Relaxed structures from a DFT study of an O vacancy holding one H in amorphous InGaZnO4 of low density (5.53 g/cm³)

They can include metastable forms and reference structures, such as a clean host or a free molecule. Learned potentials proposed many of the starting structures, and made any amorphous part.

A periodic cell (Ga24HIn24O95Zn24, charge -1), relaxed in r2SCAN:
168
Lattice="13.1425 0 0 0 13.1425 0 0 0 13.1425" pbc="T T T"
O 3.733 0.071 0.027
Zn 7.486 2.068 0.04
Zn 5.304 4.567 0.027
O 1.22 7.505 0.207
O 11.642 7.44 0.333
O 5.308 10.721 0.32
O 11.21 1.02 0.424
O 11.367 4.181 0.707
O 3.54 5.153 0.687
Ga 6.523 12.134 0.679
Ga 8.375 9.643 0.822
In 12.772 5.749 1.082
O 6.975 8.387 1.119
In 11.699 9.837 1.234
O 8.018 11.336 1.214
O 0.973 13.041 1.237
Zn 2.391 3.593 1.257
O 2.747 10.194 1.296
O 4.007 7.871 1.394
O 9.118 6.185 1.479
Ga 2.132 8.425 1.507
Ga 5.296 9.226 1.46
Ga 12.348 0.324 1.642
O 6.077 5.524 1.554
In 9.506 4.066 1.662
Zn 3.901 0.647 1.855
O 8.001 2.478 1.94
Ga 7.376 6.745 1.932
O 9.836 9.262 1.916
O 5.904 0.042 2.14
O 3.72 2.483 2.227
Ga 4.408 6.188 2.207
O 0.386 9.42 2.231
O 11.938 11.74 2.269
O 0.98 4.467 2.367
In 1.568 11.427 2.444
O 11.999 6.763 2.94
O 12.36 1.562 3.049
O 1.666 7.296 3.018
In 10.043 7.622 3.107
O 5.704 9.874 3.163
O 3.323 12.529 3.339
In 6.997 1.561 3.413
O 3.509 5.071 3.469
O 10.344 3.929 3.605
O 7.974 7.302 3.603
Ga 0.052 8.14 3.59
O 5.181 7.001 3.744
In 5.291 11.793 3.704
Ga 3.836 3.282 3.839
In 0.266 3.087 3.929
Ga 1.687 5.633 3.949
O 11.435 9.332 4.111
In 10.624 1.906 4.189
Zn 11.463 5.38 4.402
In 12.062 11.32 4.382
O 1.015 11.482 4.422
Zn 6.227 8.5 4.456
O 5.524 2.917 4.605
O 2.206 3.078 4.732
O 6.241 0.247 4.811
O 0.118 4.944 4.842
O 8.684 1.552 4.929
O 10.901 12.998 4.915
O 10.317 6.818 5.159
Ga 4.189 6.69 5.26
Zn 8.369 6.52 5.385
O 0.233 8.068 5.417
In 2.572 12.607 5.416
O 2.458 6.287 5.561
O 4.759 11.337 5.688
O 11.893 2.444 5.801
Zn 9.167 12.849 5.861
O 3.655 1.243 6.006
Ga 5.448 1.371 6.039
Zn 6.141 4.213 6.015
O 4.616 8.397 6.015
In 11.445 8.437 6.013
O 7.9 11.467 6.003
O 1.033 0.826 6.101
O 7.38 8.07 6.078
Zn 8.573 2.862 6.321
O 8.052 4.812 6.27
Ga 2.157 2.266 6.411
O 5.229 5.735 6.471
O 12.332 11.299 6.636
In 12.203 0.387 6.686
Zn 1.585 7.529 6.711
Ga 6.254 11.784 6.738
Zn 8.068 9.709 6.817
O 6.642 2.505 7.043
O 9.924 9.38 7.228
In 3.973 10.004 7.218
O 2.701 11.782 7.335
Zn 11.791 3.285 7.545
In 5.958 7.435 7.519
Zn 0.896 10.865 7.508
O 5.672 0.158 7.595
O 10.145 12.942 7.616
O 1.995 9.217 7.662
O 6.261 10.211 7.825
O 9.7 3.141 7.887
O 2.243 3.265 7.88
O 12.066 8.222 8.014
Zn 10.875 11.117 8.042
In 8.533 5.011 8.343
O 12.135 1.441 8.539
O 12.611 4.628 8.569
O 10.166 6.282 8.628
O 1.517 6.781 8.63
Ga 6.386 1.49 8.668
Zn 1.429 4.835 8.722
Ga 10.333 8.162 8.662
O 7.41 6.713 8.892
O 4.501 7.696 8.874
In 9.836 1.332 9.072
O 0.682 12.04 9.101
Ga 0.099 7.725 9.29
O 7.807 0.831 9.54
O 5.109 2.583 9.489
Zn 3.111 2.654 9.521
O 3.957 10.467 9.461
In 2.795 12.283 9.532
In 2.8 8.591 9.648
Ga 11.471 5.442 9.728
O 11.347 10.447 9.761
O 9.247 8.829 9.923
Ga 0.07 1.002 9.979
O 7.685 3.973 10.028
In 6.11 10.515 10.045
O 1.988 1.103 10.142
H 4.421 0.167 10.483
O 2.371 4.273 10.465
O 12.166 6.935 10.549
Ga 7.925 7.657 10.483
O 0.826 8.982 10.465
Ga 5.933 3.759 10.646
Zn 5.135 7.11 10.663
O 10.52 4.343 10.803
In 0.04 10.984 10.807
O 6.417 8.567 10.871
Zn 7.729 12.465 10.887
O 10.2 1.44 11.039
O 12.887 2.594 11.013
Ga 10.142 10.088 11.19
O 5.358 5.325 11.336
Ga 8.802 4.59 11.393
O 3.413 7.67 11.396
O 9.468 11.784 11.454
O 12.816 13.013 11.458
Ga 1.168 3.511 11.643
O 2.128 11.591 11.565
O 8.604 6.387 11.652
Zn 5.002 0.915 11.906
Zn 10.79 13.023 12.035
Zn 12.892 8.085 12.113
O 5.79 2.807 12.302
In 11.177 2.816 12.261
In 2.491 6.135 12.28
O 11.924 10.037 12.317
In 1.691 0.405 12.449
O 9.2 9.031 12.445
O 6.835 0.284 12.509
O 0.721 5.051 12.528
O 8.82 3.465 12.823
O 1.938 2.43 12.906
Zn 9.851 7.191 12.925
Zn 3.497 11.172 12.884

A periodic cell (Ga24HIn24O95Zn24, charge -1), relaxed in HSE06:
168
Lattice="13.1425 0 0 0 13.1425 0 0 0 13.1425" pbc="T T T"
O 3.721 0.077 0.041
Zn 5.323 4.605 0.007
Zn 7.471 2.075 0.053
O 1.232 7.568 0.208
O 11.644 7.349 0.29
O 5.31 10.724 0.344
O 11.209 1.015 0.415
O 11.366 4.136 0.723
O 3.558 5.179 0.675
Ga 6.531 12.129 0.698
Ga 8.392 9.642 0.826
In 12.74 5.715 1.061
O 6.991 8.395 1.138
Zn 2.423 3.604 1.223
O 8.026 11.329 1.22
O 0.95 13.034 1.237
In 11.702 9.914 1.252
O 2.735 10.215 1.331
O 4.01 7.892 1.413
O 9.115 6.166 1.486
Ga 2.13 8.454 1.528
Ga 5.315 9.232 1.478
Ga 12.333 0.339 1.649
O 6.08 5.547 1.554
In 9.505 4.056 1.667
Zn 3.92 0.651 1.868
Ga 7.388 6.748 1.94
O 9.871 9.245 1.895
O 7.983 2.493 1.954
O 5.912 0.034 2.156
O 3.724 2.49 2.217
Ga 4.417 6.202 2.21
O 0.357 9.452 2.247
O 0.99 4.489 2.316
O 11.899 11.774 2.293
In 1.576 11.456 2.46
O 11.987 6.778 2.928
O 12.357 1.583 3.05
O 1.653 7.327 3.018
In 10.046 7.629 3.108
O 5.709 9.891 3.173
In 7.013 1.564 3.425
O 3.496 5.074 3.447
O 3.327 12.534 3.361
O 10.356 3.918 3.597
O 7.995 7.3 3.602
Ga 0.03 8.152 3.581
In 5.29 11.801 3.719
In 0.298 3.112 3.832
Ga 3.837 3.289 3.823
O 5.18 6.997 3.755
Ga 1.69 5.66 3.925
O 11.414 9.358 4.138
In 10.65 1.921 4.229
Zn 11.466 5.384 4.387
In 12.062 11.329 4.398
O 1.003 11.509 4.415
Zn 6.202 8.513 4.475
O 5.517 2.922 4.596
O 2.199 3.043 4.688
O 6.248 0.259 4.803
O 0.13 4.929 4.783
O 8.701 1.562 4.928
O 10.917 13.006 4.924
O 10.323 6.822 5.154
Ga 4.188 6.7 5.27
Zn 8.375 6.526 5.389
O 0.208 8.061 5.404
In 2.557 12.617 5.423
O 2.457 6.301 5.535
O 4.793 11.324 5.69
O 11.876 2.428 5.844
Zn 9.185 12.848 5.864
O 3.651 1.242 5.99
Ga 5.441 1.364 6.033
Zn 6.133 4.213 6.016
O 4.624 8.402 6.017
In 11.435 8.434 6.014
O 7.91 11.471 6.016
O 1.032 0.819 6.117
O 7.374 8.069 6.083
Zn 8.558 2.861 6.333
O 8.044 4.815 6.286
Ga 2.147 2.265 6.38
O 5.221 5.737 6.471
O 12.341 11.314 6.642
In 12.207 0.391 6.698
Zn 1.568 7.526 6.695
Ga 6.267 11.778 6.748
Zn 8.074 9.707 6.815
O 6.625 2.502 7.038
O 9.926 9.366 7.238
In 3.981 10.01 7.211
O 2.714 11.773 7.312
In 5.958 7.423 7.515
Zn 0.913 10.846 7.5
O 5.68 0.158 7.581
Zn 11.773 3.265 7.581
O 2.022 9.203 7.637
O 10.154 12.938 7.627
O 2.252 3.269 7.838
O 6.264 10.214 7.832
O 9.678 3.126 7.908
O 12.059 8.214 8.009
Zn 10.896 11.108 8.053
In 8.528 5.004 8.349
O 12.139 1.419 8.559
O 12.6 4.617 8.585
O 10.159 6.265 8.634
O 1.5 6.78 8.608
Ga 6.38 1.481 8.662
Zn 1.424 4.827 8.712
Ga 10.333 8.142 8.663
O 7.412 6.708 8.877
O 4.501 7.693 8.854
In 9.821 1.315 9.069
O 0.72 11.952 9.111
Ga 0.096 7.724 9.285
O 7.801 0.825 9.531
Zn 3.097 2.639 9.486
O 5.113 2.566 9.496
O 3.945 10.455 9.451
In 2.78 12.258 9.548
In 2.796 8.575 9.617
Ga 11.467 5.438 9.739
O 11.349 10.447 9.786
O 9.26 8.805 9.932
Ga 0.058 1.044 10.015
O 7.689 3.977 10.03
In 6.093 10.501 10.042
O 1.97 1.087 10.13
O 2.358 4.236 10.428
O 0.833 8.974 10.45
H 4.396 0.148 10.471
O 12.164 6.936 10.534
Ga 7.922 7.644 10.47
Ga 5.938 3.744 10.643
Zn 5.127 7.099 10.638
O 10.524 4.355 10.832
O 6.418 8.555 10.85
In 0.047 10.97 10.816
Zn 7.719 12.459 10.894
O 10.22 1.44 11.018
O 12.885 2.614 11.046
Ga 10.133 10.084 11.19
O 5.387 5.32 11.315
Ga 8.801 4.587 11.399
O 3.405 7.653 11.357
O 12.824 13.007 11.446
O 9.463 11.775 11.459
Ga 1.183 3.527 11.642
O 8.589 6.38 11.646
O 2.123 11.596 11.59
Zn 4.996 0.908 11.919
Zn 10.793 13.022 12.019
Zn 12.876 8.087 12.119
O 5.793 2.813 12.302
In 11.163 2.806 12.264
In 2.484 6.201 12.336
O 11.939 10.031 12.342
O 6.827 0.277 12.526
In 1.686 0.4 12.456
O 0.76 5.071 12.535
O 9.208 9.03 12.45
O 8.82 3.463 12.83
O 1.929 2.423 12.896
Zn 9.841 7.183 12.923
Zn 3.494 11.18 12.913

A periodic cell (Ga24HIn24O95Zn24, charge +1), relaxed in r2SCAN:
168
Lattice="13.1425 0 0 0 13.1425 0 0 0 13.1425" pbc="T T T"
Zn 5.404 4.449 0.17
Zn 7.755 2.002 0.339
Zn 10.04 7.094 0.313
O 5.444 10.75 0.333
O 11.21 1.031 0.387
O 11.925 7.409 0.368
O 3.588 5.107 0.633
O 11.359 4.22 0.899
Ga 6.656 12.081 0.86
Ga 8.361 9.629 0.966
In 11.79 9.717 1.076
O 2.821 10.153 1.102
Zn 2.411 3.556 1.244
Ga 2.178 8.365 1.226
O 6.972 8.379 1.237
O 0.938 13.014 1.165
In 12.89 5.647 1.269
O 4.042 7.865 1.306
Ga 5.285 9.27 1.48
O 8.098 11.287 1.548
Ga 12.323 0.25 1.595
O 6.203 5.452 1.568
O 9.944 8.878 1.612
Zn 3.956 0.569 1.834
In 9.512 4.166 1.886
O 9.056 6.207 1.864
Ga 4.479 6.171 2.004
O 11.745 11.647 2.029
O 8.407 2.227 2.21
O 3.777 2.432 2.197
O 0.467 9.325 2.153
In 1.611 11.338 2.229
O 5.957 0.043 2.27
Ga 7.236 6.817 2.291
O 1.002 4.177 2.493
O 1.456 6.917 2.529
O 12.25 1.53 2.979
O 11.924 6.711 3.038
O 5.566 9.895 3.196
In 10.026 7.728 3.333
O 3.336 12.464 3.273
O 3.666 5.114 3.395
Ga 0.166 7.957 3.441
O 5.45 6.989 3.477
In 7.037 1.484 3.574
Ga 3.935 3.303 3.765
O 7.982 7.592 3.844
In 10.398 1.772 3.878
O 10.133 3.949 3.926
Ga 1.651 5.355 3.881
In 5.271 11.773 3.891
O 0.689 11.856 3.979
O 11.154 9.413 4.132
In 0.212 2.835 4.163
In 11.832 11.359 4.17
Zn 11.443 5.38 4.548
Zn 6.219 8.597 4.526
O 5.556 2.833 4.592
O 2.35 3.29 4.761
Ga 4.207 6.47 4.837
O 10.744 13.014 4.79
O 0.061 4.774 4.904
O 6.19 0.19 5.024
In 2.176 12.855 5.038
O 8.618 1.651 5.057
O 2.401 6.408 5.2
O 0.297 8.232 5.239
O 10.353 6.85 5.333
Zn 8.394 6.702 5.6
O 0.821 1.266 5.742
O 4.534 8.156 5.671
O 11.49 2.441 5.788
O 5.232 10.919 5.84
Zn 9.304 3.359 5.893
Zn 9.081 12.991 5.895
O 3.506 1.132 6.035
Ga 5.284 1.425 6.026
In 11.528 8.562 5.999
O 8.034 11.444 6.008
Zn 6.257 4.139 6.079
O 5.06 5.553 6.189
O 8.07 4.878 6.262
Ga 2.227 2.415 6.404
O 7.28 8.132 6.35
O 2.46 11.408 6.387
O 12.269 11.377 6.487
In 12.051 0.444 6.576
Zn 1.542 7.42 6.564
In 3.68 9.779 6.63
Ga 6.47 11.726 6.897
Zn 8.151 9.725 6.996
O 6.205 2.516 7.217
In 5.657 7.223 7.336
O 9.994 9.366 7.296
Zn 0.858 10.816 7.321
Zn 11.762 3.326 7.496
O 10.141 13.04 7.589
O 5.529 0.046 7.738
O 1.925 9.12 7.657
O 9.657 3.271 7.892
O 12.047 8.023 7.943
O 2.28 3.223 7.972
Zn 10.843 11.178 7.951
H 4.683 12.847 8.177
In 8.314 4.939 8.419
O 1.52 6.636 8.37
O 4.654 8.794 8.352
O 7.013 10.707 8.373
O 12.152 1.499 8.495
O 12.53 4.611 8.579
Zn 1.357 4.771 8.744
Ga 10.341 8.079 8.662
Ga 6.283 1.502 8.756
O 6.585 6.077 8.777
O 9.921 6.248 8.802
O 0.919 11.884 8.923
In 9.84 1.466 8.994
Ga 0.205 7.634 9.143
O 7.796 0.874 9.46
In 2.869 12.319 9.608
Zn 3.088 2.651 9.672
Ga 11.382 5.416 9.743
In 2.87 8.717 9.654
O 11.376 10.634 9.672
In 5.811 9.885 9.776
Ga 0.032 1.198 10.003
O 5.08 2.255 9.97
O 9.448 8.787 10.05
O 1.908 1.182 10.259
O 7.758 3.968 10.277
O 0.86 8.942 10.299
Zn 5.53 6.624 10.384
O 12.286 6.851 10.444
O 2.256 4.275 10.525
O 3.661 7.079 10.565
In 0.099 10.981 10.65
O 4.013 10.284 10.653
O 6.544 8.252 10.793
Ga 6.056 3.569 10.863
O 10.526 4.393 10.97
O 9.974 1.435 11.059
O 12.755 2.688 11.11
Ga 10.248 10.2 11.134
Zn 8.315 0.099 11.181
Ga 8.257 8.038 11.26
O 12.785 13.034 11.28
O 5.271 5.064 11.459
Ga 8.845 4.702 11.603
O 1.988 11.649 11.584
O 9.547 11.844 11.554
Ga 1.069 3.548 11.764
In 2.717 6.005 12.025
Zn 13.02 7.922 11.966
Zn 10.971 13.037 11.962
O 8.765 6.468 12.066
O 11.918 9.967 12.165
In 1.7 0.41 12.421
Zn 5.175 1.076 12.385
In 11.065 2.843 12.4
O 8.966 9.294 12.401
Zn 3.628 10.977 12.545
O 6.072 2.75 12.6
O 7.031 0.271 12.701
O 0.87 5.09 12.726
O 1.66 7.727 12.76
O 1.936 2.416 12.912
O 8.897 3.524 13.03
O 3.802 0.046 13.085

A periodic cell (Ga24HIn24O95Zn24, charge +1), relaxed in HSE06:
168
Lattice="13.1425 0 0 0 13.1425 0 0 0 13.1425" pbc="T T T"
Zn 5.417 4.502 0.137
Zn 7.664 2.048 0.336
Zn 10.014 7.15 0.26
O 11.208 1.026 0.4
O 11.905 7.4 0.353
O 5.434 10.754 0.352
O 3.604 5.161 0.609
O 11.356 4.187 0.873
Ga 6.638 12.093 0.861
Ga 8.395 9.638 0.97
In 11.78 9.766 1.091
O 2.79 10.162 1.122
Zn 2.478 3.584 1.183
In 12.837 5.641 1.202
Ga 2.204 8.372 1.24
O 7.005 8.398 1.25
O 0.915 13.003 1.158
O 4.071 7.897 1.313
O 6.209 5.488 1.548
Ga 5.323 9.281 1.497
O 8.113 11.307 1.474
Ga 12.31 0.252 1.614
O 9.968 8.93 1.673
Zn 3.975 0.578 1.843
O 9.083 6.204 1.816
In 9.503 4.146 1.851
Ga 4.499 6.202 2.002
O 11.712 11.67 2.062
O 8.225 2.35 2.176
O 3.807 2.455 2.167
O 0.42 9.367 2.166
In 1.602 11.354 2.238
O 5.955 0.024 2.285
Ga 7.282 6.813 2.256
O 1.064 4.255 2.408
O 1.509 7.013 2.572
O 12.295 1.549 2.994
O 11.959 6.711 3.01
O 5.613 9.919 3.205
In 10.057 7.705 3.32
O 3.326 12.485 3.291
O 3.671 5.131 3.379
Ga 0.152 7.999 3.437
O 5.452 6.992 3.484
In 7.035 1.49 3.582
Ga 3.966 3.325 3.73
O 10.198 3.927 3.827
Ga 1.667 5.451 3.814
O 8.017 7.532 3.825
In 5.248 11.779 3.904
In 10.506 1.834 4.006
In 0.386 2.861 3.962
O 0.67 11.889 3.961
O 11.166 9.405 4.174
In 11.84 11.351 4.197
Zn 11.473 5.328 4.49
Zn 6.242 8.577 4.506
O 5.539 2.83 4.605
O 2.391 3.2 4.709
O 0.108 4.726 4.805
Ga 4.223 6.477 4.846
O 10.787 13.027 4.807
O 6.166 0.206 5.01
O 8.634 1.627 5.027
In 2.145 12.861 5.046
O 2.423 6.384 5.215
O 0.283 8.194 5.245
O 10.378 6.804 5.298
Zn 8.415 6.643 5.58
O 0.775 1.292 5.717
O 4.55 8.164 5.674
O 11.305 2.441 5.947
O 5.211 10.943 5.85
Zn 9.104 12.964 5.876
Ga 5.247 1.416 6.02
In 11.519 8.492 6.002
O 8.021 11.443 6.003
O 3.474 1.096 6.089
Zn 9.266 3.224 6.064
Zn 6.258 4.124 6.098
O 5.101 5.572 6.185
O 8.094 4.827 6.302
O 7.312 8.107 6.319
O 2.426 11.337 6.287
Ga 2.194 2.401 6.382
O 12.288 11.419 6.51
In 12.041 0.457 6.607
Zn 1.548 7.411 6.566
In 3.688 9.774 6.629
Ga 6.467 11.711 6.903
Zn 8.164 9.715 6.971
O 6.192 2.485 7.213
In 5.686 7.242 7.319
O 10.004 9.351 7.29
Zn 0.878 10.816 7.328
Zn 11.716 3.297 7.631
O 10.126 13.022 7.606
O 5.537 0.026 7.741
O 1.956 9.11 7.667
O 2.263 3.23 7.938
O 9.603 3.25 8.036
O 12.046 8.035 7.954
Zn 10.87 11.163 7.957
H 4.705 12.828 8.185
O 4.665 8.782 8.347
O 1.491 6.636 8.369
O 7.002 10.676 8.362
O 12.143 1.465 8.532
In 8.307 4.965 8.454
O 12.518 4.626 8.623
Zn 1.349 4.771 8.737
Ga 10.347 8.092 8.677
Ga 6.27 1.482 8.758
O 6.598 6.123 8.777
O 9.917 6.265 8.815
O 0.956 11.86 8.938
In 9.802 1.406 9.025
Ga 0.2 7.642 9.155
O 7.765 0.846 9.489
Zn 3.058 2.644 9.641
In 2.873 8.724 9.647
In 2.887 12.334 9.625
O 11.4 10.615 9.685
Ga 11.372 5.441 9.775
In 5.795 9.886 9.764
O 5.068 2.263 9.947
Ga 0.018 1.183 10.039
O 9.435 8.812 10.045
O 1.887 1.185 10.274
O 7.729 3.983 10.278
O 0.872 8.943 10.303
Zn 5.518 6.659 10.382
O 2.242 4.264 10.518
O 12.256 6.894 10.451
O 3.635 7.081 10.556
O 4.019 10.244 10.669
In 0.122 10.982 10.651
Ga 6.026 3.583 10.841
O 6.546 8.288 10.807
O 10.524 4.391 10.977
O 9.964 1.39 11.073
O 12.739 2.671 11.131
Ga 10.278 10.181 11.142
Zn 8.303 0.063 11.214
Ga 8.255 8.037 11.243
O 12.775 13.007 11.291
O 5.267 5.086 11.43
Ga 8.838 4.687 11.594
O 1.998 11.663 11.589
O 9.541 11.799 11.573
Ga 1.057 3.543 11.753
In 2.695 6.023 12.013
O 8.744 6.454 12.021
Zn 13.022 7.952 11.982
Zn 10.962 13.011 11.991
O 11.939 9.976 12.188
Zn 5.152 1.073 12.333
In 1.705 0.409 12.435
In 11.043 2.818 12.392
O 9.06 9.184 12.444
O 6.017 2.77 12.568
Zn 3.622 10.963 12.553
O 6.991 0.277 12.693
O 0.863 5.102 12.693
O 1.657 7.725 12.79
O 1.908 2.417 12.911
O 8.897 3.505 13.004
O 3.792 0.065 13.096

A periodic cell (Ga24HIn24O95Zn24, charge +1), relaxed in r2SCAN:
168
Lattice="13.1425 0 0 0 13.1425 0 0 0 13.1425" pbc="T T T"
O 3.733 0.107 0.064
Zn 7.924 1.912 0.223
Zn 5.492 4.47 0.194
Zn 10.181 7.053 0.266
O 11.213 1.073 0.375
O 12.042 7.441 0.374
O 5.328 10.761 0.389
O 3.641 5.078 0.655
O 11.469 4.238 0.84
Ga 6.597 12.079 0.897
Ga 2.355 8.304 1.047
Ga 8.417 9.675 0.991
O 4.185 7.843 1.143
In 11.796 9.788 1.069
O 7.061 8.369 1.166
O 2.61 10.14 1.163
Zn 2.425 3.559 1.318
O 0.942 12.999 1.258
In 12.973 5.648 1.368
Ga 5.39 9.222 1.474
Ga 12.298 0.271 1.591
O 6.235 5.468 1.618
O 9.98 8.844 1.551
O 8.035 11.293 1.608
O 9.2 6.162 1.794
In 9.646 4.109 1.857
Zn 3.828 0.533 2.002
Ga 4.486 6.166 2.05
Ga 7.414 6.77 2.114
O 11.677 11.735 2.1
O 8.507 2.079 2.217
O 5.874 0.051 2.265
O 3.725 2.405 2.275
O 1.483 7.176 2.268
In 1.505 11.318 2.432
O 1.014 4.27 2.526
O 0.114 9.588 2.529
O 12.17 1.524 2.994
O 11.996 6.705 3.084
O 5.641 9.88 3.176
In 10.059 7.744 3.328
O 3.653 5.08 3.424
Ga 0.262 7.964 3.43
O 3.286 12.383 3.417
O 5.262 7.07 3.497
In 6.984 1.521 3.566
In 10.224 1.627 3.727
O 7.978 7.465 3.737
Ga 3.968 3.291 3.832
O 10.232 3.85 3.865
In 5.311 11.755 3.876
Ga 1.648 5.049 4.121
In 11.832 11.284 4.191
O 10.78 9.512 4.305
O 0.735 11.794 4.283
In 13.074 2.692 4.411
Zn 6.188 8.527 4.482
O 5.601 2.874 4.592
Zn 11.427 5.36 4.555
O 2.327 3.343 4.804
O 10.735 12.975 4.816
Ga 4.097 6.53 4.854
O 6.125 0.232 4.962
O 13.132 4.646 5.035
O 8.578 1.605 5.06
O 2.26 6.452 5.122
O 0.193 8.258 5.233
O 10.322 6.806 5.301
In 2.256 12.79 5.303
Zn 8.358 6.602 5.517
O 4.416 8.208 5.721
O 0.805 1.254 5.848
O 5.065 11.05 5.826
O 7.873 11.453 5.834
O 11.401 2.389 5.885
Zn 9.039 12.91 5.868
O 3.507 1.252 5.97
Zn 9.341 3.226 5.952
In 11.425 8.55 6.015
Zn 6.231 4.157 6.073
Ga 5.312 1.345 6.166
O 8.1 4.798 6.242
O 5.002 5.571 6.161
O 7.244 8.081 6.193
Ga 2.196 2.455 6.438
Zn 1.462 7.486 6.532
In 11.958 0.378 6.631
O 12.21 11.336 6.561
Zn 8.086 9.732 6.788
In 3.717 9.875 6.789
Ga 6.387 11.801 6.888
O 2.563 11.748 7.078
O 6.198 2.582 7.261
In 5.652 7.232 7.29
O 9.882 9.354 7.321
Zn 0.755 10.846 7.418
O 1.873 9.199 7.519
O 10.031 12.976 7.629
O 5.522 0.098 7.697
Zn 11.71 3.226 7.658
O 11.956 7.993 7.947
O 9.619 3.184 7.978
O 2.255 3.304 7.985
Zn 10.753 11.134 8.013
O 6.973 10.618 8.176
In 8.312 4.885 8.409
O 1.488 6.755 8.387
O 4.719 8.754 8.372
O 12.141 1.421 8.513
O 12.525 4.62 8.579
Ga 6.236 1.449 8.748
Zn 1.336 4.866 8.737
O 6.628 6.089 8.714
Ga 10.243 8.095 8.684
O 9.891 6.242 8.803
O 0.613 12.024 9.011
In 9.71 1.345 9.104
Ga 0.142 7.774 9.151
In 2.612 12.239 9.446
In 2.869 8.677 9.536
O 7.693 0.887 9.628
Zn 3.119 2.704 9.64
Ga 11.373 5.458 9.707
O 11.391 10.478 9.662
In 5.864 10.043 9.783
O 3.837 10.654 9.836
Ga 0.079 1.089 9.964
O 5.057 2.294 9.959
O 2.047 1.073 10.103
O 9.405 8.771 10.112
O 0.915 9.083 10.185
O 7.754 4.052 10.342
Zn 5.623 6.642 10.309
O 12.314 6.868 10.432
O 3.759 7.104 10.449
O 2.321 4.318 10.52
O 6.481 8.329 10.816
In 0.026 10.965 10.779
Ga 6.058 3.558 10.877
H 6.487 11.467 10.867
O 12.903 2.683 11.019
Zn 7.729 12.602 10.992
O 10.137 1.611 11.058
O 10.586 4.543 11.061
Ga 10.178 10.273 11.104
O 9.511 11.991 11.172
Ga 8.184 8.13 11.346
O 12.821 13.081 11.388
O 5.258 5.091 11.463
Ga 8.871 4.761 11.648
O 2.045 11.672 11.619
Ga 1.102 3.643 11.758
In 2.986 5.946 11.943
Zn 10.843 13.13 11.927
Zn 0.133 7.251 12.04
O 8.757 6.549 12.124
In 11.201 2.896 12.327
O 11.738 10.339 12.262
O 8.851 9.518 12.367
In 1.633 0.439 12.474
O 1.92 7.745 12.519
Zn 5.172 1.13 12.637
O 6.114 2.768 12.624
O 0.862 5.248 12.641
O 7.002 0.25 12.757
Zn 3.505 11.187 12.837
O 1.907 2.473 12.924
O 8.908 3.557 13.065
